Crystal record: Sc2PdCu (P4/mmm)

Sc2PdCu was modelled from Sc2PdAg (P4/mmm; itself a constructed crystal) by replacing Ag by Cu.

Structure relaxed by r2SCAN in our DFT code. Relaxed separately: the hybrid HSE06 (our DFT code) and PBEsol (our DFT code).

Computing times, on virtual CPUs of a shared AMD EPYC server
Method | k-points | One run
r2SCAN (our DFT code) | 12×12×6 | 33 s on 1 CPU
PBEsol (our DFT code) | 12×12×6 | 19 s on 1 CPU
r2SCAN+rVV10 (VASP) | 12×12×6 | not given
rMS-RPBEl (VASP) | 12×12×6 | not given
HSE06 (our DFT code) | 10×10×5 | 29 s on 4 CPUs
One run is the wall time to compute the 4-atom cell from scratch, at fixed geometry with those k-points, plus any analysis of its bands, orbitals and charges, which differs between methods.

The plasma energy is the unscreened one, from the bands' slopes on the Fermi surface, which was sampled on a fine grid of its own, and not on the k-mesh. It is not the plasmon's energy, which is shifted by transitions between bands. Among metals that have been measured, Drude fits to optical data mostly come within 10% of such values for simple and noble metals. They are up to about 40% lower for transition metals and their compounds, and lower still for strongly correlated ones. The mean over directions is a root mean square. The resistivity is only the part that phonons cause in a perfect, ordered crystal, by the Boltzmann equation with harmonic phonons and no thermal expansion. In tests, half of 74 compounds measured 1.1 to 2 times r2SCAN's value, or 1.2 to 2.1 times PBEsol's, in part from their defects. A quarter measured more, carbides often several times as much, and a few about a third less than was computed. The mean over directions is the inverse of the mean conductivity, and is near a polycrystal's value. HSE06 tends to make a metal's bands too wide and its moments too large, so a GGA is often nearer to measurement.

The crystal is tetragonal, P4/mmm (No. 123), with a = 3.288 Å, c = 6.445 Å. Its sites are Sc 2g (0, 0, 0.255); Pd 1c (1/2, 1/2, 0); Cu 1d (1/2, 1/2, 1/2).

Property | r2SCAN | HSE06 | PBEsol
Formation energy (eV/atom) | −0.609 | −0.658 | −0.581
Volume per atom (Å³) | 17.42 | 17.68 | 17.00
Resistivity from phonons at 300 K (mean over directions), in μΩ cm | 17.2 | n/a | 17.9
Drude plasma energy (mean over directions), in eV | 5.93 | n/a | 5.68

It has no band gap in r2SCAN. It has none in HSE06 either.

At 0 K, r2SCAN finds no imaginary vibration in a supercell of 128 atoms.